Relaxed structures: P21/m Zn3Mo2O9(001) on C2/m AlNbO4(20-1)

2 cells of Zn3Mo2O9(001) on 4 of AlNbO4(20-1), with [100] along [010]; the film is strained by +4.1% and −2.7% in the plane and −0.8% along its normal. The learned potential PET-MAD placed the film on the substrate, for up to three pairs of terminations. DFT then relaxed up to 6 Å on each side of the interface, with the rest of the substrate held and the rest of the film rigid, and the same atoms of each slab alone.

The interface (32 Al, 24 Mo, 32 Nb, 236 O and 36 Zn atoms), relaxed in r2SCAN+rVV10:
360
Lattice="-7.5097 0 0 0 -14.7673 0 0 0 57.6" pbc="T T F"
O -7.509 -9.655 7.269
O -3.754 -9.655 7.269
O -5.631 -2.272 7.269
O -1.877 -2.272 7.269
Nb -5.631 -9.729 7.989
Nb -1.876 -9.729 7.989
Nb -7.508 -2.345 7.989
Nb -3.753 -2.345 7.989
O -5.632 -11.271 8.885
O -1.877 -11.271 8.885
O -3.755 -3.888 8.885
O 0 -3.888 8.885
O -5.635 -8.396 9.15
O -1.88 -8.396 9.15
O -3.758 -1.013 9.15
O -0.003 -1.013 9.15
O -3.755 -13.099 9.818
O 0 -13.099 9.818
O -5.632 -5.715 9.818
O -1.877 -5.715 9.818
Al -5.632 -12.695 10.038
Al -1.877 -12.695 10.038
Al -3.755 -5.312 10.038
Al 0 -5.312 10.038
Al -7.509 -14.714 10.718
Al -3.754 -14.714 10.718
Al -5.631 -7.33 10.718
Al -1.876 -7.33 10.718
O -5.632 -14.39 10.917
O -1.877 -14.39 10.917
O -3.754 -7.007 10.917
O 0 -7.007 10.917
O -5.633 -11.828 11.626
O -1.878 -11.828 11.626
O -3.755 -4.444 11.626
O 0 -4.444 11.626
O -5.633 -8.934 11.671
O -1.878 -8.934 11.671
O -3.755 -1.551 11.671
O -0.001 -1.551 11.671
O -3.755 -13.794 12.509
O 0 -13.794 12.509
O -5.633 -6.41 12.509
O -1.878 -6.41 12.509
Nb -5.632 -10.347 12.767
Nb -1.877 -10.347 12.767
Nb -3.755 -2.963 12.767
Nb 0 -2.963 12.767
Nb -5.633 -13.696 13.058
Nb -1.878 -13.696 13.058
Nb -3.755 -6.312 13.058
Nb -0.001 -6.312 13.058
O -3.755 -10.264 13.328
O 0 -10.264 13.328
O -5.632 -2.881 13.328
O -1.877 -2.881 13.328
O -5.632 -12.21 14.184
O -1.877 -12.21 14.184
O -3.755 -7.728 14.155
O 0 -7.728 14.155
O -3.755 -4.827 14.184
O 0 -4.827 14.184
O -5.632 -0.344 14.155
O -1.877 -0.344 14.155
O -5.632 -9.705 14.857
O -1.877 -9.705 14.857
O -3.755 -2.322 14.857
O 0 -2.322 14.857
Al -3.755 -9.336 15.034
Al 0 -9.336 15.034
Al -5.632 -1.953 15.034
Al -1.877 -1.953 15.034
Al -5.632 -11.404 15.841
Al -1.877 -11.404 15.841
Al -3.755 -4.02 15.841
Al 0 -4.02 15.841
O -3.755 -11.035 16.018
O 0 -11.035 16.018
O -5.632 -3.651 16.018
O -1.877 -3.651 16.018
O -5.632 -13.013 16.72
O -1.877 -13.013 16.72
O -3.755 -8.53 16.691
O 0 -8.53 16.691
O -3.755 -5.629 16.72
O 0 -5.629 16.72
O -5.632 -1.147 16.691
O -1.877 -1.147 16.691
O -5.632 -10.477 17.548
O -1.877 -10.477 17.548
O -3.755 -3.093 17.548
O 0 -3.093 17.548
Nb -5.632 -14.426 17.824
Nb -1.877 -14.426 17.824
Nb -3.755 -7.042 17.824
Nb 0 -7.042 17.824
Nb -3.755 -10.359 18.101
Nb 0 -10.359 18.101
Nb -5.632 -2.976 18.101
Nb -1.877 -2.976 18.101
O -3.755 -14.308 18.376
O 0 -14.308 18.376
O -5.632 -6.924 18.376
O -1.877 -6.924 18.376
O -3.755 -11.772 19.205
O 0 -11.772 19.205
O -3.755 -8.871 19.234
O 0 -8.871 19.234
O -5.632 -4.388 19.205
O -1.877 -4.388 19.205
O -5.632 -1.487 19.234
O -1.877 -1.487 19.234
O -5.632 -13.75 19.907
O -1.877 -13.75 19.907
O -3.755 -6.366 19.907
O 0 -6.366 19.907
Al -3.755 -13.381 20.083
Al 0 -13.381 20.083
Al -5.632 -5.997 20.083
Al -1.877 -5.997 20.083
Al -3.755 -8.065 20.891
Al 0 -8.065 20.891
Al -5.632 -0.681 20.891
Al -1.877 -0.681 20.891
O -5.632 -7.696 21.067
O -1.877 -7.696 21.067
O -3.755 -0.312 21.067
O 0 -0.312 21.067
O -3.755 -12.575 21.74
O 0 -12.575 21.74
O -5.632 -5.191 21.74
O -1.877 -5.191 21.74
O -3.755 -9.674 21.769
O 0 -9.674 21.769
O -5.632 -2.29 21.769
O -1.877 -2.29 21.769
O -5.637 -14.525 22.6
O -1.881 -14.521 22.59
O -7.508 -7.135 22.591
O -3.751 -7.128 22.595
Nb -3.75 -11.087 22.869
Nb -0.006 -11.082 22.871
Nb -5.628 -3.702 22.874
Nb -1.873 -3.701 22.875
Nb -3.757 -14.431 23.147
Nb -0.006 -14.416 23.141
Nb -5.63 -7.043 23.146
Nb -1.874 -7.026 23.146
O -5.633 -10.998 23.416
O -1.877 -10.982 23.416
O -3.747 -3.612 23.416
O -0.002 -3.587 23.424
O -5.611 -8.479 24.207
O -1.86 -8.462 24.208
O -3.766 -1.085 24.232
O -0.038 -1.064 24.238
O -3.737 -12.947 24.289
O -0.005 -12.947 24.303
O -5.656 -5.579 24.316
O -1.868 -5.554 24.315
O -7.504 -10.385 24.981
O -3.753 -10.394 24.981
O -5.623 -3.025 24.95
O -1.889 -2.982 25.02
Al -5.627 -10.079 25.175
Al -1.887 -10.022 25.217
Al -3.768 -2.692 25.202
Al -7.472 -2.646 25.194
Al -7.503 -12.061 25.877
Al -3.71 -12.084 25.878
Al -5.688 -4.721 25.914
Al -1.881 -4.68 25.908
O -5.601 -11.698 26.112
O -1.846 -11.639 26.117
O -3.799 -4.306 26.13
O -0.025 -4.21 26.135
O -5.813 -9.033 26.705
O -2.096 -8.921 26.715
O -6.991 -1.54 26.696
O -3.69 -1.588 26.754
O -3.503 -13.553 26.958
O -7.447 -13.476 27.052
O -6.009 -6.118 27.067
O -1.883 -6.055 27.099
Nb -5.931 -7.729 27.893
Nb -2.212 -7.616 27.934
Nb -3.384 -0.291 27.916
Nb -7.121 -0.244 27.897
O -4.093 -7.481 28.329
O -1.43 -0.832 28.416
O -0.316 -7.996 28.679
O -5.258 -0.067 28.701
O -2.792 -9.38 29.579
O -3.461 -1.803 29.624
O -2.661 -13.6 29.656
O -5.734 -9.027 29.761
O -0.821 -11.345 29.915
Zn -0.652 -9.417 29.91
Zn -1.437 -2.062 29.882
O -7.395 -14.015 29.96
O -4.546 -11.587 30.048
O -2.204 -6.669 29.997
Zn -5.48 -13.249 30.14
O -1.125 -3.989 30.106
O -6.434 -2.29 30.095
O -4.083 -4.531 30.241
Mo -4.293 -9.868 30.369
Mo -1.268 -12.951 30.479
Zn -6.697 -4.124 30.538
Mo -2.512 -5.112 30.683
Mo -4.84 -1.598 30.734
O -4.896 -14.731 31.3
O -1.074 -9.098 31.783
O -1.576 -1.617 31.762
O -6.293 -5.357 31.867
O -6.255 -12.564 31.977
O -4.181 -9.514 32.102
O -1.659 -12.957 32.202
O -4.474 -2.397 32.243
O -2.395 -5.296 32.432
Mo -1.085 -9.182 33.528
Mo -1.228 -1.72 33.492
Mo -5.762 -12.833 33.632
Mo -5.778 -5.519 33.587
O -6.984 -1.787 33.629
Zn -4.976 -9.223 33.843
O -4.883 -7.022 33.912
O -4.861 -14.357 34.007
O -6.9 -9.238 33.953
Zn -5.118 -1.658 33.962
Zn -1.65 -12.812 34.134
O -4.786 -11.433 34.11
O -1.899 -10.647 34.142
O -4.828 -4.173 34.145
O -1.857 -7.715 34.216
Zn -1.639 -5.588 34.171
O -1.92 -3.164 34.229
O -1.895 -0.284 34.289
O -7.249 -12.84 34.552
O -7.249 -5.456 34.552
O -4.224 -9.189 35.633
O -4.224 -1.806 35.633
Zn -3.494 -14.719 35.683
O -2.761 -12.869 35.725
Zn -3.489 -11.027 35.675
Zn -3.494 -7.336 35.683
O -2.761 -5.485 35.725
Zn -3.489 -3.644 35.675
O -7.248 -9.212 36.812
O -7.248 -1.829 36.812
O -5.034 -14.333 37.145
O -5.054 -11.427 37.133
O -5.034 -6.949 37.145
O -5.054 -4.043 37.133
Zn -5.347 -9.187 37.186
Zn -5.347 -1.804 37.186
O -2.153 -10.617 37.311
O -2.141 -7.704 37.312
O -2.153 -3.233 37.311
O -2.141 -0.321 37.312
Zn -1.873 -12.892 37.42
Zn -1.873 -5.508 37.42
O -7.478 -12.849 37.579
O -7.478 -5.465 37.579
Mo -1.226 -9.174 37.747
Mo -1.226 -1.79 37.747
Mo -5.753 -12.874 37.878
Mo -5.753 -5.491 37.878
O -5.232 -9.177 39.089
O -5.232 -1.793 39.089
O -2.443 -12.875 39.256
O -2.443 -5.491 39.256
O -0.824 -9.187 39.464
O -0.824 -1.803 39.464
O -5.537 -12.875 39.626
O -5.537 -5.492 39.626
Mo -5.021 -9.18 40.837
Mo -5.021 -1.796 40.837
Mo -2.04 -12.884 40.973
Mo -2.04 -5.5 40.973
O -3.298 -9.214 41.144
O -3.298 -1.83 41.144
Zn -1.394 -9.158 41.3
Zn -1.394 -1.775 41.3
O -1.122 -14.353 41.406
O -1.115 -11.442 41.411
O -1.122 -6.97 41.406
O -1.115 -4.059 41.411
Zn -5.426 -12.889 41.529
Zn -5.426 -5.506 41.529
O -5.726 -10.623 41.581
O -5.74 -7.72 41.571
O -5.726 -3.24 41.581
O -5.74 -0.336 41.571
O -3.526 -12.84 41.911
O -3.526 -5.456 41.911
Zn -7.281 -14.719 43.042
Zn -7.277 -11.027 43.035
O -0.501 -9.189 42.992
Zn -7.281 -7.336 43.042
Zn -7.277 -3.644 43.035
O -0.501 -1.806 42.992
O -6.548 -12.869 43.084
O -6.548 -5.485 43.084
O -3.525 -9.212 44.171
O -3.525 -1.829 44.171
O -1.312 -14.333 44.504
O -1.331 -11.427 44.492
Zn -1.624 -9.187 44.545
O -1.312 -6.949 44.504
O -1.331 -4.043 44.492
Zn -1.624 -1.804 44.545
O -5.94 -10.617 44.671
O -5.928 -7.704 44.672
O -5.94 -3.233 44.671
O -5.928 -0.321 44.672
Zn -5.66 -12.892 44.78
Zn -5.66 -5.508 44.78
O -3.755 -12.849 44.938
O -3.755 -5.465 44.938
Mo -5.014 -9.174 45.106
Mo -5.014 -1.79 45.106
Mo -2.031 -12.874 45.237
Mo -2.031 -5.491 45.237
O -1.397 -9.186 46.442
O -1.397 -1.802 46.442
O -6.339 -12.858 46.583
O -6.339 -5.474 46.583
O -4.586 -9.175 46.809
O -4.586 -1.791 46.809
O -1.829 -12.864 46.978
O -1.829 -5.48 46.978
Mo -1.226 -9.178 48.188
Mo -1.226 -1.794 48.188
Mo -5.9 -12.861 48.286
Mo -5.9 -5.478 48.286
O -7.037 -9.175 48.579
O -7.037 -1.791 48.579
O -4.993 -14.341 48.681
O -4.99 -11.386 48.685
Zn -5.135 -9.167 48.671
O -4.993 -6.957 48.681
O -4.99 -4.002 48.685
Zn -5.135 -1.784 48.671
Zn -1.74 -12.869 48.912
O -1.925 -10.653 48.893
O -1.924 -7.697 48.884
Zn -1.74 -5.485 48.912
O -1.925 -3.27 48.893
O -1.924 -0.313 48.884
O -7.355 -12.862 49.26
O -7.355 -5.478 49.26
Zn -3.54 -14.71 50.151
Zn -3.538 -11.019 50.154
O -4.069 -9.173 50.247
Zn -3.54 -7.326 50.151
Zn -3.538 -3.635 50.154
O -4.069 -1.79 50.247
O -3.037 -12.866 50.311
O -3.037 -5.482 50.311

The strained slab of P21/m Zn3Mo2O9(001) alone (24 Mo, 108 O and 36 Zn atoms), relaxed in r2SCAN+rVV10:
168
Lattice="-7.5097 0 0 0 -14.7673 0 0 0 34.56" pbc="T T F"
O -3.385 -1.721 6.84
O -3.485 -8.697 6.865
O -5.579 -14.639 7.071
O -5.312 -10.953 7.151
O -1.378 -6.567 7.19
O -6.045 -2.751 7.217
O -0.631 -11.989 7.283
O -6.354 -8.339 7.345
O -1.191 -3.726 7.311
O -3.273 -13.069 7.377
O -0.926 -0.054 7.378
Zn -5.194 -12.791 7.537
Zn -1.742 -8.401 7.515
O -3.796 -4.987 7.491
Zn -1.52 -1.821 7.481
Mo -4.917 -1.397 7.628
Mo -4.972 -9.305 7.697
Zn -5.577 -4.435 7.846
Mo -1.599 -13.24 7.931
Mo -2.08 -5.123 7.924
O -1.357 -9.234 9.135
O -6.016 -12.908 9.337
O -6.225 -5.445 9.265
O -4.616 -9.268 9.443
O -1.801 -1.936 9.416
O -4.657 -1.46 9.368
O -1.666 -13.122 9.711
O -1.961 -5.27 9.672
Mo -1.19 -9.172 10.896
Mo -5.759 -5.465 10.996
O -6.944 -1.867 11.014
Mo -1.192 -1.854 11.048
Mo -5.723 -12.87 11.058
Zn -5.062 -9.235 11.289
O -6.993 -9.147 11.258
Zn -5.058 -1.671 11.283
O -4.83 -6.911 11.401
O -4.792 -4.03 11.365
O -4.803 -14.334 11.511
O -4.796 -11.409 11.463
Zn -1.633 -12.91 11.569
O -1.923 -10.613 11.617
O -1.939 -7.693 11.553
Zn -1.634 -5.483 11.567
O -1.831 -0.395 11.825
O -7.24 -12.847 11.947
O -7.24 -5.464 11.947
O -1.804 -3.311 11.856
O -4.215 -9.197 13.028
O -4.215 -1.813 13.028
Zn -3.485 -14.727 13.079
O -2.752 -12.876 13.12
Zn -3.481 -11.035 13.071
Zn -3.485 -7.343 13.079
O -2.752 -5.492 13.12
Zn -3.481 -3.651 13.071
O -7.239 -9.22 14.207
O -7.239 -1.836 14.207
O -5.026 -14.341 14.54
O -5.045 -11.434 14.528
O -5.026 -6.957 14.54
O -5.045 -4.051 14.528
Zn -5.338 -9.195 14.581
Zn -5.338 -1.811 14.581
O -2.144 -10.624 14.707
O -2.132 -7.712 14.708
O -2.144 -3.241 14.707
O -2.132 -0.328 14.708
Zn -1.864 -12.899 14.815
Zn -1.864 -5.515 14.815
O -7.469 -12.856 14.974
O -7.469 -5.472 14.974
Mo -1.218 -9.182 15.142
Mo -1.218 -1.798 15.142
Mo -5.744 -12.882 15.273
Mo -5.744 -5.498 15.273
O -5.223 -9.184 16.484
O -5.223 -1.8 16.484
O -2.435 -12.882 16.651
O -2.435 -5.499 16.651
O -0.815 -9.194 16.859
O -0.815 -1.811 16.859
O -5.528 -12.883 17.021
O -5.528 -5.499 17.021
Mo -5.012 -9.187 18.232
Mo -5.012 -1.804 18.232
Mo -2.031 -12.891 18.368
Mo -2.031 -5.508 18.368
O -3.289 -9.221 18.539
O -3.289 -1.837 18.539
Zn -1.385 -9.166 18.695
Zn -1.385 -1.782 18.695
O -1.114 -14.361 18.802
O -1.106 -11.45 18.806
O -1.114 -6.977 18.802
O -1.106 -4.066 18.806
Zn -5.417 -12.897 18.924
Zn -5.417 -5.513 18.924
O -5.718 -10.631 18.976
O -5.731 -7.727 18.966
O -5.718 -3.247 18.976
O -5.731 -0.344 18.966
O -3.517 -12.847 19.306
O -3.517 -5.464 19.306
Zn -7.273 -14.727 20.438
Zn -7.268 -11.035 20.43
O -0.493 -9.197 20.387
Zn -7.273 -7.343 20.438
Zn -7.268 -3.651 20.43
O -0.493 -1.813 20.387
O -6.539 -12.876 20.479
O -6.539 -5.492 20.479
O -3.517 -9.22 21.566
O -3.517 -1.836 21.566
O -1.303 -14.341 21.899
O -1.323 -11.434 21.887
Zn -1.616 -9.195 21.94
O -1.303 -6.957 21.899
O -1.323 -4.051 21.887
Zn -1.616 -1.811 21.94
O -5.931 -10.624 22.066
O -5.92 -7.712 22.067
O -5.931 -3.241 22.066
O -5.92 -0.328 22.067
Zn -5.651 -12.899 22.175
Zn -5.651 -5.515 22.175
O -3.746 -12.856 22.333
O -3.746 -5.472 22.333
Mo -5.005 -9.182 22.501
Mo -5.005 -1.798 22.501
Mo -2.022 -12.882 22.632
Mo -2.022 -5.498 22.632
O -1.388 -9.194 23.837
O -1.388 -1.81 23.837
O -6.33 -12.865 23.978
O -6.33 -5.482 23.978
O -4.577 -9.182 24.204
O -4.577 -1.798 24.204
O -1.82 -12.872 24.373
O -1.82 -5.488 24.373
Mo -1.218 -9.185 25.583
Mo -1.218 -1.802 25.583
Mo -5.891 -12.869 25.681
Mo -5.891 -5.485 25.681
O -7.028 -9.182 25.974
O -7.028 -1.798 25.974
O -4.985 -14.348 26.076
O -4.981 -11.393 26.08
Zn -5.126 -9.175 26.066
O -4.985 -6.965 26.076
O -4.981 -4.01 26.08
Zn -5.126 -1.791 26.066
Zn -1.731 -12.876 26.308
O -1.916 -10.661 26.288
O -1.915 -7.704 26.279
Zn -1.731 -5.493 26.308
O -1.916 -3.277 26.288
O -1.915 -0.321 26.279
O -7.346 -12.869 26.655
O -7.346 -5.486 26.655
Zn -3.531 -14.717 27.546
Zn -3.53 -11.026 27.549
Zn -3.531 -7.333 27.546
Zn -3.53 -3.643 27.549
O -4.061 -9.181 27.642
O -4.061 -1.797 27.642
O -3.028 -12.873 27.706
O -3.028 -5.489 27.706

The interface (32 Al, 24 Mo, 32 Nb, 236 O and 36 Zn atoms), relaxed in r2SCAN+rVV10:
360
Lattice="-7.5097 0 0 0 -14.7673 0 0 0 57.6" pbc="T T F"
O -7.509 -9.655 6.733
O -3.754 -9.655 6.733
O -5.631 -2.272 6.733
O -1.877 -2.272 6.733
Nb -5.631 -9.729 7.453
Nb -1.876 -9.729 7.453
Nb -7.508 -2.345 7.453
Nb -3.753 -2.345 7.453
O -5.632 -11.271 8.349
O -1.877 -11.271 8.349
O -3.755 -3.888 8.349
O 0 -3.888 8.349
O -5.635 -8.396 8.615
O -1.88 -8.396 8.615
O -3.758 -1.013 8.615
O -0.003 -1.013 8.615
O -3.755 -13.099 9.282
O 0 -13.099 9.282
O -5.632 -5.715 9.282
O -1.877 -5.715 9.282
Al -5.632 -12.695 9.502
Al -1.877 -12.695 9.502
Al -3.755 -5.312 9.502
Al 0 -5.312 9.502
Al -7.509 -14.714 10.182
Al -3.754 -14.714 10.182
Al -5.631 -7.33 10.182
Al -1.876 -7.33 10.182
O -5.632 -14.39 10.381
O -1.877 -14.39 10.381
O -3.754 -7.007 10.381
O 0 -7.007 10.381
O -5.633 -11.828 11.09
O -1.878 -11.828 11.09
O -5.633 -8.934 11.135
O -1.878 -8.934 11.135
O -3.755 -4.444 11.09
O 0 -4.444 11.09
O -3.755 -1.551 11.135
O -0.001 -1.551 11.135
O -3.755 -13.794 11.973
O 0 -13.794 11.973
O -5.633 -6.41 11.973
O -1.878 -6.41 11.973
Nb -5.632 -10.347 12.231
Nb -1.877 -10.347 12.231
Nb -3.755 -2.963 12.231
Nb 0 -2.963 12.231
Nb -5.633 -13.696 12.522
Nb -1.878 -13.696 12.522
Nb -3.755 -6.312 12.522
Nb -0.001 -6.312 12.522
O -3.755 -10.264 12.792
O 0 -10.264 12.792
O -5.632 -2.881 12.792
O -1.877 -2.881 12.792
O -5.632 -12.21 13.649
O -1.877 -12.21 13.649
O -3.755 -7.728 13.619
O 0 -7.728 13.619
O -3.755 -4.827 13.649
O 0 -4.827 13.649
O -5.632 -0.344 13.619
O -1.877 -0.344 13.619
O -5.632 -9.705 14.322
O -1.877 -9.705 14.322
O -3.755 -2.322 14.322
O 0 -2.322 14.322
Al -3.755 -9.336 14.498
Al 0 -9.336 14.498
Al -5.632 -1.953 14.498
Al -1.877 -1.953 14.498
Al -5.632 -11.404 15.306
Al -1.877 -11.404 15.306
Al -3.755 -4.02 15.306
Al 0 -4.02 15.306
O -3.755 -11.035 15.482
O 0 -11.035 15.482
O -5.632 -3.651 15.482
O -1.877 -3.651 15.482
O -5.632 -13.013 16.184
O -1.877 -13.013 16.184
O -3.755 -8.53 16.155
O 0 -8.53 16.155
O -3.755 -5.629 16.184
O 0 -5.629 16.184
O -5.632 -1.147 16.155
O -1.877 -1.147 16.155
O -5.632 -10.477 17.013
O -1.877 -10.477 17.013
O -3.755 -3.093 17.013
O 0 -3.093 17.013
Nb -5.632 -14.426 17.288
Nb -1.877 -14.426 17.288
Nb -3.755 -7.042 17.288
Nb 0 -7.042 17.288
Nb -3.755 -10.359 17.565
Nb 0 -10.359 17.565
Nb -5.632 -2.976 17.565
Nb -1.877 -2.976 17.565
O -3.755 -14.308 17.84
O 0 -14.308 17.84
O -5.632 -6.924 17.84
O -1.877 -6.924 17.84
O -3.755 -11.772 18.669
O 0 -11.772 18.669
O -3.755 -8.871 18.698
O 0 -8.871 18.698
O -5.632 -4.388 18.669
O -1.877 -4.388 18.669
O -5.632 -1.487 18.698
O -1.877 -1.487 18.698
O -5.632 -13.75 19.371
O -1.877 -13.75 19.371
O -3.755 -6.366 19.371
O 0 -6.366 19.371
Al -3.755 -13.381 19.547
Al 0 -13.381 19.547
Al -5.632 -5.997 19.547
Al -1.877 -5.997 19.547
Al -3.755 -8.065 20.355
Al 0 -8.065 20.355
Al -5.632 -0.681 20.355
Al -1.877 -0.681 20.355
O -5.632 -7.696 20.531
O -1.877 -7.696 20.531
O -3.755 -0.312 20.531
O 0 -0.312 20.531
O -3.755 -12.575 21.204
O 0 -12.575 21.204
O -3.755 -9.674 21.234
O 0 -9.674 21.234
O -5.632 -5.191 21.204
O -1.877 -5.191 21.204
O -5.632 -2.29 21.234
O -1.877 -2.29 21.234
O -5.633 -14.532 22.065
O -1.88 -14.523 22.064
O -7.503 -7.138 22.064
O -3.758 -7.13 22.055
Nb -7.498 -11.085 22.329
Nb -3.759 -11.086 22.331
Nb -5.631 -3.699 22.338
Nb -1.877 -3.7 22.342
Nb -3.756 -14.421 22.618
Nb -0.001 -14.429 22.613
Nb -5.629 -7.036 22.615
Nb -1.877 -7.022 22.602
O -5.622 -10.968 22.878
O -1.878 -10.994 22.866
O -3.753 -3.582 22.889
O 0 -3.58 22.886
O -1.881 -8.471 23.642
O -5.605 -8.434 23.741
O -3.761 -1.061 23.723
O -0.02 -1.062 23.729
O -7.483 -12.956 23.764
O -3.759 -12.942 23.773
O -5.633 -5.549 23.757
O -1.885 -5.545 23.764
O -7.498 -10.397 24.402
O -3.749 -10.361 24.476
O -5.633 -2.977 24.459
O -1.882 -2.989 24.48
Al -1.857 -10.078 24.602
Al -5.651 -10.035 24.684
Al -7.506 -2.659 24.683
Al -3.752 -2.661 24.686
Al -7.486 -12.067 25.338
Al -5.656 -4.678 25.343
Al -3.727 -12.05 25.352
Al -1.888 -4.68 25.373
O -1.84 -11.687 25.527
O -5.61 -11.653 25.575
O -3.792 -4.282 25.582
O -0.007 -4.279 25.562
O -1.777 -9.015 26.106
O -6.016 -9.007 26.274
O -7.346 -1.61 26.275
O -3.596 -1.574 26.258
O -1.957 -6.148 26.445
O -7.379 -13.446 26.544
O -5.802 -6.115 26.493
O -3.635 -13.431 26.56
Nb -2.098 -7.732 27.265
Nb -5.859 -7.637 27.404
Nb -7.318 -0.24 27.407
Nb -3.47 -0.227 27.408
O -3.958 -7.91 27.744
O -5.357 -0.356 28.098
O -1.64 -0.314 28.095
O -1.77 -3.629 28.189
O -0.443 -7.704 28.355
O -2.319 -10.69 28.519
O -5.703 -7.03 29.421
O -7.141 -0.162 29.535
O -3.554 -0.096 29.67
Mo -1.833 -3.755 29.872
Mo -1.812 -10.963 30.111
Mo -5.369 -0.161 30.119
Zn -0.923 -7.361 30.227
Zn -1.552 -0.107 30.219
O -0.986 -12.553 30.321
O -2.973 -7.292 30.344
O -0.864 -5.184 30.434
O -3.552 -3.884 30.363
O -0.786 -9.566 30.601
O -1.195 -2.232 30.596
Mo -4.665 -7.221 30.819
O -5.534 -13.483 31.108
O -5.469 -1.611 31.135
O -3.244 -11.033 31.19
Zn -5.114 -3.666 31.324
O -5.31 -8.778 31.462
Zn -4.988 -10.736 31.569
O -5.177 -5.759 31.68
Zn -7.363 -12.974 31.978
O -0.784 -14.735 32.13
O -0.557 -7.326 32.199
Zn -0.034 -1.822 32.249
Zn -7.444 -5.47 32.31
O -6.638 -11.116 32.353
Zn -7.405 -9.214 32.39
O -6.712 -3.646 32.367
O -3.738 -14.708 33.448
O -3.74 -7.385 33.369
Zn -1.803 -14.582 33.747
Zn -1.807 -7.335 33.71
O -1.546 -5.116 33.743
O -1.51 -12.477 33.771
O -1.526 -9.6 33.752
O -1.485 -2.249 33.776
O -6.169 -1.436 33.949
O -6.251 -13.336 33.951
O -6.223 -8.796 34.044
O -3.974 -3.617 34.034
Zn -5.932 -11.339 34.112
O -3.997 -11.062 34.111
O -6.21 -5.908 34.086
Zn -5.904 -3.634 34.089
Mo -5.246 -14.747 34.351
Mo -5.246 -7.364 34.351
Mo -2.263 -11.047 34.482
Mo -2.263 -3.663 34.482
O -1.742 -14.745 35.693
O -1.742 -7.361 35.693
O -6.463 -11.046 35.86
O -6.463 -3.663 35.86
O -4.844 -14.734 36.068
O -4.844 -7.351 36.068
O -2.047 -11.046 36.231
O -2.047 -3.662 36.231
Mo -1.531 -14.742 37.442
Mo -1.531 -7.358 37.442
Mo -6.059 -11.037 37.577
Mo -6.059 -3.654 37.577
O -7.318 -14.708 37.749
O -7.318 -7.324 37.749
Zn -5.413 -14.763 37.904
Zn -5.413 -7.379 37.904
O -5.135 -12.479 38.015
O -5.142 -9.568 38.011
O -5.135 -5.095 38.015
O -5.142 -2.184 38.011
Zn -1.936 -11.032 38.133
Zn -1.936 -3.648 38.133
O -2.236 -13.298 38.185
O -2.25 -8.818 38.175
O -2.236 -5.914 38.185
O -2.25 -1.434 38.175
O -0.036 -11.082 38.515
O -0.036 -3.698 38.515
O -4.521 -14.732 39.596
Zn -3.787 -12.894 39.639
Zn -3.791 -9.202 39.647
O -4.521 -7.348 39.596
Zn -3.787 -5.51 39.639
Zn -3.791 -1.818 39.647
O -3.058 -11.053 39.688
O -3.058 -3.669 39.688
O -0.035 -14.709 40.775
O -0.035 -7.325 40.775
Zn -5.644 -14.734 41.15
O -5.351 -12.495 41.096
O -5.331 -9.588 41.108
Zn -5.644 -7.35 41.15
O -5.351 -5.111 41.096
O -5.331 -2.204 41.108
O -2.45 -13.304 41.275
O -2.438 -8.833 41.276
O -2.45 -5.921 41.275
O -2.438 -1.45 41.276
Zn -2.17 -11.03 41.384
Zn -2.17 -3.646 41.384
O -0.265 -11.073 41.542
O -0.265 -3.689 41.542
Mo -1.524 -14.747 41.71
Mo -1.524 -7.364 41.71
Mo -6.05 -11.047 41.842
Mo -6.05 -3.663 41.842
O -5.529 -14.745 43.052
O -5.529 -7.361 43.052
O -2.741 -11.046 43.219
O -2.741 -3.663 43.219
O -1.121 -14.734 43.427
O -1.121 -7.351 43.427
O -5.834 -11.046 43.59
O -5.834 -3.662 43.59
Mo -5.318 -14.742 44.801
Mo -5.318 -7.358 44.801
Mo -2.337 -11.037 44.936
Mo -2.337 -3.654 44.936
O -3.595 -14.708 45.108
O -3.595 -7.324 45.108
Zn -1.678 -7.505 45.213
Zn -1.678 -0.122 45.213
O -1.394 -12.467 45.346
O -1.396 -9.582 45.34
O -1.394 -5.083 45.346
O -1.396 -2.199 45.34
O -6.057 -13.313 45.538
Zn -5.744 -10.897 45.487
O -6.023 -8.813 45.537
O -6.057 -5.929 45.538
Zn -5.744 -3.514 45.487
O -6.023 -1.43 45.537
O -3.832 -11.047 45.884
O -3.832 -3.664 45.884
O -0.821 -14.743 46.912
O -0.821 -7.36 46.912
Zn -0.084 -12.891 46.991
O -6.866 -11.035 47.048
Zn -0.084 -5.507 46.991
O -6.866 -3.651 47.048
Zn -0.195 -9.233 47.19
Zn -0.195 -1.849 47.19
Zn -2.315 -14.513 48.035
Zn -2.315 -7.129 48.035
O -4.115 -7.416 48.135
O -4.115 -0.033 48.135
O -1.895 -12.574 48.292
O -1.91 -9.574 48.281
O -1.895 -5.19 48.292
O -1.91 -2.19 48.281
Zn -5.827 -11.14 48.617
Zn -5.827 -3.757 48.617
O -6.438 -13.187 48.742
O -6.438 -5.803 48.742
O -6.478 -8.903 48.811
O -6.478 -1.52 48.811
Mo -5.582 -14.75 49.152
Mo -2.417 -11.053 49.162
Mo -5.582 -7.366 49.152
Mo -2.417 -3.67 49.162
O -4.19 -11.058 49.452
O -4.19 -3.674 49.452
O -1.621 -11.042 50.648
O -1.621 -3.658 50.648
O -5.11 -14.72 50.767
O -5.11 -7.337 50.767
